Relaxed structures from a DFT study of these cases:
- atomic N on the Al-terminated Al3Ta(110) surface; 1.4 N atoms/nm²
- subsurface interstitial N under the Al-terminated Al3Ta(110) surface; 1.4 N atoms/nm²
- inward diffusion of N at the Al-terminated Al3Ta(110) surface; 1.4 N atoms/nm²
- outward diffusion of N at the Al-terminated Al3Ta(110) surface; 1.4 N atoms/nm²
- the transition state for diffusion of N into the Al-terminated Al3Ta(110) surface; 1.4 N atoms/nm²

They can include metastable forms, forms that only their symmetry keeps from distorting, and reference structures, such as a clean host or a free molecule. Many lattices were held, and may come from another functional. Learned potentials proposed many of the starting structures, and made any amorphous part.

A slab (42 Al, 1 N and 12 Ta atoms), relaxed in rev-vdW-DF2 with the first 18 atoms held:
55
Lattice="8.5481 0 0 -4.2741 8.1571 0 0 0 24.4" pbc="T T F"
Al 2.137 1.359 5.5
Al 6.411 1.359 5.5
Al -2.137 4.079 5.5
Al 2.137 4.079 5.5
Al -2.137 6.798 5.5
Al 2.137 6.798 5.5
Ta 0 0 6.859
Al 4.274 0 6.859
Al 0 2.719 6.859
Ta 4.274 2.719 6.859
Ta 0 5.438 6.859
Al 4.274 5.438 6.859
Al 2.137 1.359 8.219
Al 6.411 1.359 8.219
Al -2.137 4.079 8.219
Al 2.137 4.079 8.219
Al -2.137 6.798 8.219
Al 2.137 6.798 8.219
Ta 4.274 0.001 9.602
Ta 0 2.718 9.602
Al 4.274 2.721 9.584
Al -0.002 5.438 9.593
Ta 4.271 5.438 9.608
Al 4.274 8.155 9.584
Al 2.138 1.359 10.938
Al 6.412 1.36 10.938
Al 6.404 4.083 10.947
Al -2.144 6.793 10.947
Al 2.14 4.08 10.955
Al 2.14 6.796 10.955
Al -0.003 2.722 12.303
Ta 4.277 2.72 12.293
Ta -0.017 5.438 12.309
Ta -4.271 8.156 12.293
Al -0.003 8.154 12.303
Al 4.265 5.438 12.35
Al 2.133 1.363 13.631
Al 6.407 1.356 13.631
Al 2.138 4.071 13.674
Al 6.396 4.07 13.664
Al -2.153 6.806 13.664
Al 2.138 6.805 13.674
Ta -0.005 2.743 14.991
Ta -0.005 8.134 14.991
Al 8.519 0.038 15.197
Al 4.245 2.681 15.197
Al -0.044 5.438 15.179
Ta 4.134 5.438 15.199
Al 2.152 1.284 16.278
Al 6.426 1.435 16.278
Al 6.393 4.104 16.348
Al -2.155 6.772 16.348
Al 2.029 3.905 16.398
Al 2.028 6.971 16.398
N 2.933 5.438 16.848

A slab (42 Al, 1 N and 12 Ta atoms), relaxed in rev-vdW-DF2 with the first 18 atoms held:
55
Lattice="8.5481 0 0 -4.2741 8.1571 0 0 0 24.4" pbc="T T F"
Al 2.137 1.359 5.5
Al 6.411 1.359 5.5
Al -2.137 4.079 5.5
Al 2.137 4.079 5.5
Al -2.137 6.798 5.5
Al 2.137 6.798 5.5
Ta 0 0 6.859
Al 4.274 0 6.859
Al 0 2.719 6.859
Ta 4.274 2.719 6.859
Ta 0 5.438 6.859
Al 4.274 5.438 6.859
Al 2.137 1.359 8.219
Al 6.411 1.359 8.219
Al -2.137 4.079 8.219
Al 2.137 4.079 8.219
Al -2.137 6.798 8.219
Al 2.137 6.798 8.219
Al 0 0.003 9.589
Ta 4.274 0 9.616
Ta 0 2.722 9.622
Al 4.275 2.72 9.599
Al 0 5.439 9.557
Ta 4.274 5.438 9.614
Al -2.141 4.09 10.935
Al 2.141 4.091 10.936
Al -2.15 6.811 10.938
Al 2.151 6.812 10.938
Al 2.142 1.359 10.951
Al 6.407 1.36 10.952
Al 4.274 0.036 12.333
Al 0.007 2.653 12.308
Ta -0.002 5.492 12.263
Al 4.276 5.453 12.307
Ta 4.274 8.149 12.327
Ta 4.275 2.737 12.354
Al 2.146 1.315 13.699
Al 6.402 1.314 13.699
Al 2.199 4.049 13.714
Al 6.352 4.049 13.713
N -0.007 4.069 13.712
Al -2.146 6.793 13.661
Al 2.145 6.792 13.661
Ta 4.275 5.359 15.005
Ta -0.001 8.07 15.039
Ta -0.001 2.646 15.169
Al 4.276 2.639 15.305
Al 4.275 8.078 15.272
Al 0.001 5.378 15.491
Al -2.148 6.725 16.331
Al 2.148 6.727 16.332
Al 2.162 1.268 16.364
Al 6.386 1.267 16.364
Al 2.18 4.007 16.399
Al 6.368 4.007 16.399

A slab (42 Al, 1 N and 12 Ta atoms), relaxed in rev-vdW-DF2 with the first 18 atoms held:
55
Lattice="8.5481 0 0 -4.2741 8.1571 0 0 0 24.4" pbc="T T F"
Al 2.137 1.359 5.5
Al 6.411 1.359 5.5
Al -2.137 4.079 5.5
Al 2.137 4.079 5.5
Al -2.137 6.798 5.5
Al 2.137 6.798 5.5
Ta 0 0 6.859
Al 4.274 0 6.859
Al 0 2.719 6.859
Ta 4.274 2.719 6.859
Ta 0 5.438 6.859
Al 4.274 5.438 6.859
Al 2.137 1.359 8.219
Al 6.411 1.359 8.219
Al -2.137 4.079 8.219
Al 2.137 4.079 8.219
Al -2.137 6.798 8.219
Al 2.137 6.798 8.219
Ta 4.278 0 9.599
Al 8.546 0 9.574
Ta -0.001 2.725 9.611
Al 4.272 2.717 9.596
Al -0.002 5.441 9.595
Ta 4.273 5.432 9.611
Al 2.145 1.344 10.94
Al 6.415 1.361 10.941
Al -2.129 6.813 10.941
Al 2.141 6.796 10.941
Al 2.127 4.067 10.952
Al 6.401 4.09 10.952
Ta 8.537 0 12.246
Al 4.325 0 12.317
Al -0.033 2.727 12.324
Ta 4.268 2.704 12.335
Al 4.241 5.431 12.325
Ta -0.006 5.453 12.335
Al 2.103 1.444 13.606
Al -2.171 6.714 13.607
Al 6.453 1.354 13.662
Al 2.145 4.105 13.656
Al 6.419 4.052 13.657
Al 2.178 6.803 13.662
N 2.276 0 14.857
Ta 0.023 2.769 15.042
Ta 4.297 5.388 15.043
Ta 4.37 0 15.095
Al 0.137 0 15.154
Al 4.308 2.698 15.271
Al 0.033 5.46 15.271
Al 6.528 1.346 16.312
Al -2.104 4.074 16.278
Al 2.169 4.084 16.277
Al 2.255 6.812 16.312
Al 2.167 1.321 16.446
Al -2.107 6.837 16.446

A slab (42 Al, 1 N and 12 Ta atoms), relaxed in rev-vdW-DF2 with the first 18 atoms held:
55
Lattice="8.5481 0 0 -4.2741 8.1571 0 0 0 24.4" pbc="T T F"
Al 2.137 1.359 5.5
Al 6.411 1.359 5.5
Al -2.137 4.079 5.5
Al 2.137 4.079 5.5
Al -2.137 6.798 5.5
Al 2.137 6.798 5.5
Ta 0 0 6.859
Al 4.274 0 6.859
Al 0 2.719 6.859
Ta 4.274 2.719 6.859
Ta 0 5.438 6.859
Al 4.274 5.438 6.859
Al 2.137 1.359 8.219
Al 6.411 1.359 8.219
Al -2.137 4.079 8.219
Al 2.137 4.079 8.219
Al -2.137 6.798 8.219
Al 2.137 6.798 8.219
Ta 4.271 0.002 9.585
Al 8.545 0.003 9.582
Ta 0.002 2.73 9.629
Al 4.271 2.723 9.58
Al 0.014 5.44 9.612
Ta 4.273 5.439 9.61
Al 2.132 1.362 10.941
Al 6.414 1.365 10.926
Al -2.13 6.793 10.938
Al 2.124 6.796 10.929
Al -2.126 4.073 10.958
Al 2.137 4.084 10.971
Al 4.273 0.027 12.251
Ta 4.278 2.701 12.295
Al 4.305 5.394 12.299
Ta 4.279 8.145 12.3
Al 0.005 2.726 12.357
Ta 0.03 5.484 12.435
Al 6.378 1.321 13.615
Al -2.211 6.761 13.647
Al 2.292 6.766 13.563
Al 2.11 1.304 13.652
Al -2.108 4.037 13.692
Al 2.152 3.988 13.695
N 0.819 6.179 14.575
Ta -0.041 8.021 14.918
Ta 4.286 5.304 14.981
Ta -0.049 2.566 15.064
Al 4.219 2.59 15.188
Al 4.248 8.039 15.239
Al -0.07 5.182 15.89
Al 6.342 1.173 16.237
Al 2.111 1.21 16.323
Al 6.274 3.9 16.324
Al 2.139 6.554 16.262
Al -2.216 6.67 16.342
Al 2.172 3.897 16.358

A slab (42 Al, 1 N and 12 Ta atoms), relaxed in rev-vdW-DF2 with the first 18 atoms held:
55
Lattice="8.5481 0 0 -4.2741 8.1571 0 0 0 24.4" pbc="T T F"
Al 2.137 1.359 5.5
Al 6.411 1.359 5.5
Al -2.137 4.079 5.5
Al 2.137 4.079 5.5
Al -2.137 6.798 5.5
Al 2.137 6.798 5.5
Ta 0 0 6.859
Al 4.274 0 6.859
Al 0 2.719 6.859
Ta 4.274 2.719 6.859
Ta 0 5.438 6.859
Al 4.274 5.438 6.859
Al 2.137 1.359 8.219
Al 6.411 1.359 8.219
Al -2.137 4.079 8.219
Al 2.137 4.079 8.219
Al -2.137 6.798 8.219
Al 2.137 6.798 8.219
Ta -0.003 2.718 9.585
Al 4.271 2.716 9.581
Al 0.013 5.437 9.614
Ta 4.273 5.438 9.61
Ta 0.002 8.146 9.629
Al 4.271 8.154 9.58
Al 2.139 1.355 10.927
Al 6.406 1.356 10.94
Al -2.131 4.083 10.938
Al 2.123 4.08 10.927
Al -2.126 6.804 10.96
Al 2.138 6.791 10.973
Ta 0.003 0.02 12.297
Al -0.005 2.692 12.253
Ta 4.279 2.732 12.298
Al 4.308 5.485 12.3
Ta 0.031 5.39 12.44
Al 0.003 8.151 12.355
Al 2.102 1.4 13.615
Al 2.302 4.111 13.554
Al 6.334 4.118 13.649
Al 6.38 1.417 13.652
Al -2.113 6.844 13.696
Al 2.152 6.892 13.697
N 0.84 4.686 14.571
Ta -0.047 2.855 14.922
Ta 4.284 5.579 14.984
Ta 4.22 0.161 15.061
Al -0.061 0.13 15.195
Al 4.244 2.843 15.241
Al -0.089 5.705 15.83
Al 2.062 1.554 16.237
Al 6.379 1.51 16.321
Al 6.335 4.209 16.338
Al 2.126 4.332 16.251
Al -2.28 6.987 16.332
Al 2.158 6.983 16.36

A slab (42 Al, 1 N and 12 Ta atoms), relaxed in rev-vdW-DF2 with the first 18 atoms held:
55
Lattice="8.5481 0 0 -4.2741 8.1571 0 0 0 24.4" pbc="T T F"
Al 2.137 1.359 5.5
Al 6.411 1.359 5.5
Al -2.137 4.079 5.5
Al 2.137 4.079 5.5
Al -2.137 6.798 5.5
Al 2.137 6.798 5.5
Ta 0 0 6.859
Al 4.274 0 6.859
Al 0 2.719 6.859
Ta 4.274 2.719 6.859
Ta 0 5.438 6.859
Al 4.274 5.438 6.859
Al 2.137 1.359 8.219
Al 6.411 1.359 8.219
Al -2.137 4.079 8.219
Al 2.137 4.079 8.219
Al -2.137 6.798 8.219
Al 2.137 6.798 8.219
Al 0.005 0.001 9.586
Ta 0.002 2.719 9.613
Al 4.264 2.719 9.592
Al 0.003 5.435 9.579
Ta 4.276 5.439 9.603
Ta -0.001 8.155 9.601
Al 6.415 1.361 10.938
Al 6.412 4.072 10.944
Al -2.141 6.796 10.936
Al 2.14 6.797 10.93
Al 2.135 1.36 10.961
Al 2.139 4.083 10.978
Al 4.273 0 12.294
Al 0.037 2.722 12.333
Ta 4.263 2.726 12.323
Ta -0.005 5.44 12.279
Al 4.281 5.44 12.304
Ta -4.269 8.155 12.312
Al 6.42 1.332 13.623
Al -2.117 4.062 13.644
Al -2.134 6.8 13.633
Al 2.148 6.787 13.608
Al 2.147 1.344 13.699
Al 2.125 4.118 13.826
Ta -0.007 2.673 15.026
Ta 4.32 5.444 15.008
Ta 0.049 8.125 14.985
Al 4.341 2.676 15.145
Al -0.092 5.478 15.117
Al -4.205 8.155 15.266
N 1.131 4.194 15.678
Al 2.175 6.758 16.217
Al 6.413 1.339 16.296
Al 6.365 4.057 16.32
Al -2.087 6.777 16.303
Al 2.3 1.302 16.461
Al 2.632 3.975 16.728

A slab (42 Al, 1 N and 12 Ta atoms), relaxed in rev-vdW-DF2 with the first 18 atoms held:
55
Lattice="8.5481 0 0 -4.2741 8.1571 0 0 0 24.4" pbc="T T F"
Al 2.137 1.359 5.5
Al 6.411 1.359 5.5
Al -2.137 4.079 5.5
Al 2.137 4.079 5.5
Al -2.137 6.798 5.5
Al 2.137 6.798 5.5
Ta 0 0 6.859
Al 4.274 0 6.859
Al 0 2.719 6.859
Ta 4.274 2.719 6.859
Ta 0 5.438 6.859
Al 4.274 5.438 6.859
Al 2.137 1.359 8.219
Al 6.411 1.359 8.219
Al -2.137 4.079 8.219
Al 2.137 4.079 8.219
Al -2.137 6.798 8.219
Al 2.137 6.798 8.219
Ta 0 2.719 9.606
Al 4.275 2.719 9.596
Al 0.001 5.437 9.58
Ta 4.274 5.437 9.615
Ta 0 8.153 9.607
Al 4.275 8.152 9.58
Al 2.135 1.357 10.943
Al 6.412 1.357 10.943
Al -2.142 6.792 10.94
Al 2.141 6.792 10.94
Al 2.14 4.078 10.952
Al 6.408 4.078 10.952
Al 4.274 0.01 12.303
Al 0.001 2.706 12.298
Ta 4.274 2.728 12.327
Ta 0 5.433 12.299
Al 4.274 5.435 12.345
Ta 4.274 8.144 12.295
Al -2.144 6.811 13.635
Al 2.142 6.81 13.635
Al 2.125 1.357 13.658
Al 6.422 1.357 13.658
Al 2.148 4.077 13.677
Al 6.399 4.076 13.677
Ta 4.273 0.082 14.99
Ta -0.001 2.696 14.998
Al -0.002 5.624 15.041
Ta 4.273 5.462 15.091
Al -0.001 0.022 15.246
Al 4.274 2.749 15.256
Al 2.157 1.399 16.333
Al 6.39 1.399 16.333
Al -2.148 6.89 16.287
Al 2.146 6.89 16.287
N -0.001 4.315 16.373
Al -1.957 4.094 16.47
Al 1.955 4.094 16.471

A slab (42 Al, 1 N and 12 Ta atoms), relaxed in rev-vdW-DF2 with the first 18 atoms held:
55
Lattice="8.5481 0 0 -4.2741 8.1571 0 0 0 24.4" pbc="T T F"
Al 2.137 1.359 5.5
Al 6.411 1.359 5.5
Al -2.137 4.079 5.5
Al 2.137 4.079 5.5
Al -2.137 6.798 5.5
Al 2.137 6.798 5.5
Ta 0 0 6.859
Al 4.274 0 6.859
Al 0 2.719 6.859
Ta 4.274 2.719 6.859
Ta 0 5.438 6.859
Al 4.274 5.438 6.859
Al 2.137 1.359 8.219
Al 6.411 1.359 8.219
Al -2.137 4.079 8.219
Al 2.137 4.079 8.219
Al -2.137 6.798 8.219
Al 2.137 6.798 8.219
Al 8.529 0.012 9.587
Ta -0.008 2.735 9.626
Al 4.255 2.707 9.587
Al 0.031 5.438 9.582
Ta 4.282 5.438 9.588
Ta -0.008 8.141 9.627
Al 6.375 4.053 10.925
Al -2.173 6.823 10.925
Al 2.146 1.36 10.951
Al 6.42 1.359 10.95
Al 2.192 4.079 10.953
Al 2.192 6.798 10.953
Ta 0.013 0.026 12.317
Al 4.324 0.004 12.33
Al 0.05 2.715 12.33
Ta 4.287 2.693 12.317
Ta 0.136 5.438 12.312
Al 4.421 5.438 12.342
N -1.949 5.438 12.375
Al 6.431 1.342 13.649
Al 2.157 1.378 13.649
Al 6.358 4.014 13.723
Al 2.187 4.083 13.657
Al 2.187 6.795 13.658
Al -2.19 6.864 13.723
Ta -0.006 2.733 15.029
Ta -0.006 8.144 15.029
Ta 4.267 5.438 15.092
Al -0.004 0.011 15.267
Al 4.27 2.709 15.268
Al 0.037 5.439 15.277
Al 2.137 1.348 16.293
Al 6.411 1.372 16.293
Al -2.119 4.094 16.338
Al 2.145 4.064 16.309
Al -2.119 6.783 16.338
Al 2.144 6.813 16.309
